Relaxed structures: P42/nmc ZrO2(001) on I4/mmm Ba3In2O6(001)

5 cells of ZrO2(001) on 4 of Ba3In2O6(001), with [2-10] along [010]; the film is strained by +4.3% and +4.3% in the plane and −1.4% along its normal. The learned potential PET-MAD placed the film on the substrate, for up to three pairs of terminations. DFT then relaxed up to 6 Å on each side of the interface, with the rest of the substrate held and the rest of the film rigid, and the same atoms of each slab alone.

The interface (36 Ba, 24 In, 142 O and 35 Zr atoms), relaxed in r2SCAN+rVV10:
237
Lattice="8.3855 0 0 0 8.3855 0 0 0 64" pbc="T T F"
O 2.092 2.101 7.024
O 6.285 2.101 7.024
O 2.092 6.294 7.024
O 6.285 6.294 7.024
Ba 0.002 4.19 7.345
Ba 4.194 4.19 7.345
Ba 0.002 8.383 7.345
Ba 4.194 8.383 7.345
In 2.096 2.098 9.083
In 6.289 2.098 9.083
In 2.096 6.29 9.083
In 6.289 6.29 9.083
O 2.096 0.001 9.484
O 6.288 0.001 9.484
O -0.001 2.096 9.481
O 4.192 2.096 9.481
O 2.096 4.193 9.484
O 6.288 4.193 9.484
O -0.001 6.288 9.481
O 4.192 6.288 9.481
Ba 4.192 4.191 11.292
Ba 8.384 4.191 11.292
Ba 4.192 8.384 11.292
Ba 8.384 8.384 11.292
O 2.096 0 13.106
O 6.289 0 13.106
O 0 2.096 13.106
O 4.193 2.096 13.106
O 2.096 4.193 13.106
O 6.289 4.193 13.106
O 0 6.289 13.106
O 4.193 6.289 13.106
In 2.096 2.096 13.5
In 6.289 2.096 13.5
In 2.096 6.289 13.5
In 6.289 6.289 13.5
Ba 0 0 15.244
Ba 4.193 0 15.244
Ba 0 4.193 15.244
Ba 4.193 4.193 15.244
O 2.096 2.096 15.582
O 6.289 2.096 15.582
O 2.096 6.289 15.582
O 6.289 6.289 15.582
O 0 0 17.79
O 4.193 0 17.79
O 0 4.193 17.79
O 4.193 4.193 17.79
Ba 2.096 2.096 18.128
Ba 6.289 2.096 18.128
Ba 2.096 6.289 18.128
Ba 6.289 6.289 18.128
In 0 0 19.872
In 4.193 0 19.872
In 0 4.193 19.872
In 4.193 4.193 19.872
O 2.096 0 20.266
O 6.289 0 20.266
O 0 2.096 20.266
O 4.193 2.096 20.266
O 2.096 4.193 20.266
O 6.289 4.193 20.266
O 0 6.289 20.266
O 4.193 6.289 20.266
Ba 2.096 2.096 22.072
Ba 6.289 2.096 22.072
Ba 2.096 6.289 22.072
Ba 6.289 6.289 22.072
O 2.096 0 23.878
O 6.289 0 23.878
O 0 2.096 23.878
O 4.193 2.096 23.878
O 2.096 4.193 23.878
O 6.289 4.193 23.878
O 0 6.289 23.878
O 4.193 6.289 23.878
In 0 0 24.272
In 4.193 0 24.272
In 0 4.193 24.272
In 4.193 4.193 24.272
Ba 2.096 2.096 26.016
Ba 6.289 2.096 26.016
Ba 2.096 6.289 26.016
Ba 6.289 6.289 26.016
O 0 0 26.354
O 4.193 0 26.354
O 0 4.193 26.354
O 4.193 4.193 26.354
O 2.096 2.096 28.562
O 6.289 2.096 28.562
O 2.096 6.289 28.562
O 6.289 6.289 28.562
Ba 0 0 28.9
Ba 4.193 0 28.9
Ba 0 4.193 28.9
Ba 4.193 4.193 28.9
In 2.096 2.096 30.644
In 6.289 2.096 30.644
In 2.096 6.289 30.644
In 6.289 6.289 30.644
O 2.096 0 31.038
O 6.289 0 31.038
O 0 2.096 31.038
O 4.193 2.096 31.038
O 2.096 4.193 31.038
O 6.289 4.193 31.038
O 0 6.289 31.038
O 4.193 6.289 31.038
Ba 4.173 4.223 32.822
Ba 0.038 8.352 32.841
Ba 0.028 4.235 32.858
Ba 4.149 8.353 32.863
O 6.295 4.23 34.443
O 6.3 8.361 34.413
O 0.079 2.097 34.463
O 4.109 2.126 34.46
O 4.048 6.251 34.586
O 0.158 6.296 34.688
In 6.272 2.101 34.812
In 6.261 6.297 34.948
In 2.093 2.106 35.111
O 2.138 0.087 35.404
In 2.131 6.286 35.47
O 2.083 4.098 35.557
O 6.308 2.093 36.813
Ba 8.067 8.343 36.882
Ba 4.529 4.263 37.017
O 6.245 6.339 36.96
Ba 8.206 4.009 37.085
Ba 4.308 0.203 37.159
O 2.37 6.372 37.592
O 0.832 1.777 38.376
O 3.767 2.417 38.706
O 0.412 5.36 39.245
O 7.066 0.289 39.304
O 5.933 4.085 39.355
O 4.095 7.418 39.432
Zr 2.245 6.342 39.635
Zr 0.314 1.183 40.11
Zr 4.307 3.165 40.34
Zr 7.42 4.728 40.513
Zr 5.604 8.047 40.523
O 3.117 4.843 40.717
O 1.337 7.866 40.703
O 8.161 2.907 41.15
O 5.072 1.48 41.322
O 6.545 6.407 41.289
O 2.59 2.35 41.789
O 7.468 0.508 41.986
O 5.809 3.997 42.042
O 0.619 5.469 41.991
O 4.259 7.468 42.139
Zr 6.796 2.244 42.836
Zr 1.763 3.93 42.766
Zr 0.111 7.256 42.785
Zr 3.485 0.773 42.901
Zr 5.144 5.735 42.908
O 1.646 0.023 43.614
O 8.348 3.381 43.743
O 3.284 5.044 43.657
O 6.674 6.818 43.817
O 4.963 1.852 43.856
O 7.32 1.259 44.632
O 2.311 2.876 44.584
O 0.631 6.303 44.629
O 5.61 4.684 44.667
O 3.945 8.029 44.673
Zr 5.49 0.739 45.563
Zr 0.459 2.416 45.563
Zr 3.813 4.093 45.563
Zr 7.167 5.771 45.563
Zr 2.136 7.448 45.563
O 1.302 0.74 46.552
O 4.656 2.417 46.552
O 8.01 4.094 46.552
O 2.979 5.771 46.552
O 6.333 7.448 46.552
O 7.172 1.578 47.137
O 2.141 3.255 47.137
O 5.495 4.932 47.137
O 0.464 6.609 47.137
O 3.818 8.286 47.137
Zr 2.974 1.577 48.127
Zr 6.328 3.254 48.127
Zr 1.297 4.931 48.127
Zr 4.651 6.608 48.127
Zr 8.005 8.285 48.127
O 1.299 0.736 49.117
O 4.653 2.413 49.117
O 8.007 4.09 49.117
O 2.976 5.767 49.117
O 6.33 7.444 49.117
O 7.168 1.575 49.7
O 2.137 3.252 49.7
O 5.491 4.929 49.7
O 0.46 6.606 49.7
O 3.814 8.284 49.7
Zr 5.49 0.739 50.691
Zr 0.459 2.416 50.691
Zr 3.813 4.093 50.691
Zr 7.167 5.771 50.691
Zr 2.136 7.448 50.691
O 0.993 0.583 51.598
O 4.347 2.26 51.598
O 7.702 3.937 51.598
O 2.67 5.614 51.598
O 6.024 7.291 51.598
O 6.49 1.222 52.546
O 1.459 2.899 52.546
O 4.813 4.576 52.546
O 8.167 6.253 52.546
O 3.136 7.93 52.546
Zr 2.046 1.129 53.41
Zr 5.4 2.807 53.41
Zr 0.368 4.484 53.41
Zr 3.723 6.161 53.41
Zr 7.077 7.838 53.41
O 0.527 0.049 54.222
O 3.881 1.726 54.222
O 7.235 3.403 54.222
O 2.204 5.08 54.222
O 5.558 6.757 54.222
O 6.647 0.366 55.358
O 1.616 2.044 55.358
O 4.97 3.721 55.358
O 8.325 5.398 55.358
O 3.293 7.075 55.358
Zr 0.072 0.938 56.137
Zr 3.426 2.615 56.137
Zr 6.78 4.292 56.137
Zr 1.749 5.969 56.137
Zr 5.103 7.646 56.137
O 4.228 1.015 56.956
O 7.582 2.692 56.956
O 2.551 4.369 56.956
O 5.905 6.046 56.956
O 0.874 7.723 56.956

The strained slab of P42/nmc ZrO2(001) alone (70 O and 35 Zr atoms), relaxed in r2SCAN+rVV10:
105
Lattice="8.3855 0 0 0 8.3855 0 0 0 30.72" pbc="T T F"
O 6.681 0.258 6.543
O 1.65 1.936 6.543
O 5.004 3.613 6.543
O 8.358 5.29 6.543
O 3.327 6.966 6.542
Zr 8.284 1.061 7.356
Zr 3.253 2.738 7.355
Zr 6.607 4.415 7.355
Zr 1.576 6.092 7.355
Zr 4.93 7.769 7.355
O 4.348 1.19 8.139
O 7.702 2.868 8.139
O 2.671 4.545 8.139
O 6.025 6.222 8.139
O 0.994 7.899 8.139
O 7.382 0.623 9.266
O 2.35 2.3 9.265
O 5.704 3.977 9.266
O 0.673 5.654 9.265
O 4.027 7.331 9.265
Zr 3.447 0.716 10.085
Zr 6.802 2.394 10.085
Zr 1.77 4.071 10.085
Zr 5.124 5.748 10.085
Zr 0.093 7.425 10.085
O 1.626 0.106 10.948
O 4.98 1.783 10.948
O 8.335 3.46 10.948
O 3.303 5.137 10.948
O 6.657 6.814 10.948
O 7.323 1.317 11.883
O 2.292 2.994 11.883
O 5.646 4.671 11.883
O 0.615 6.348 11.882
O 3.969 8.025 11.882
Zr 5.492 0.787 12.797
Zr 0.461 2.464 12.797
Zr 3.815 4.141 12.797
Zr 7.169 5.818 12.797
Zr 2.138 7.495 12.797
O 1.304 0.787 13.786
O 4.658 2.465 13.786
O 8.012 4.142 13.786
O 2.981 5.819 13.786
O 6.335 7.496 13.786
O 7.174 1.625 14.371
O 2.143 3.302 14.371
O 5.497 4.979 14.371
O 0.466 6.656 14.371
O 3.82 8.334 14.371
Zr 2.976 1.625 15.36
Zr 6.33 3.302 15.36
Zr 1.299 4.979 15.36
Zr 4.653 6.656 15.36
Zr 8.007 8.333 15.36
O 1.301 0.783 16.35
O 4.655 2.46 16.35
O 8.009 4.137 16.35
O 2.978 5.814 16.35
O 6.332 7.492 16.35
O 7.17 1.623 16.934
O 2.139 3.3 16.934
O 5.493 4.977 16.934
O 0.462 6.654 16.934
O 3.816 8.331 16.934
Zr 5.492 0.787 17.924
Zr 0.461 2.464 17.924
Zr 3.815 4.141 17.924
Zr 7.169 5.818 17.924
Zr 2.138 7.495 17.924
O 0.995 0.63 18.832
O 4.349 2.307 18.832
O 7.703 3.985 18.832
O 2.672 5.662 18.832
O 6.026 7.339 18.832
O 6.492 1.269 19.779
O 1.461 2.946 19.779
O 4.815 4.623 19.779
O 8.169 6.301 19.779
O 3.138 7.978 19.779
Zr 2.047 1.177 20.644
Zr 5.402 2.854 20.644
Zr 0.37 4.531 20.644
Zr 3.724 6.208 20.644
Zr 7.079 7.885 20.644
O 0.529 0.096 21.455
O 3.883 1.773 21.455
O 7.237 3.45 21.455
O 2.206 5.128 21.455
O 5.56 6.805 21.455
O 6.649 0.414 22.592
O 1.618 2.091 22.592
O 4.972 3.768 22.592
O 8.326 5.445 22.592
O 3.295 7.122 22.592
Zr 0.073 0.985 23.37
Zr 3.428 2.662 23.37
Zr 6.782 4.339 23.37
Zr 1.75 6.016 23.37
Zr 5.105 7.693 23.37
O 4.229 1.062 24.19
O 7.584 2.739 24.19
O 2.552 4.416 24.19
O 5.907 6.093 24.19
O 0.875 7.771 24.19
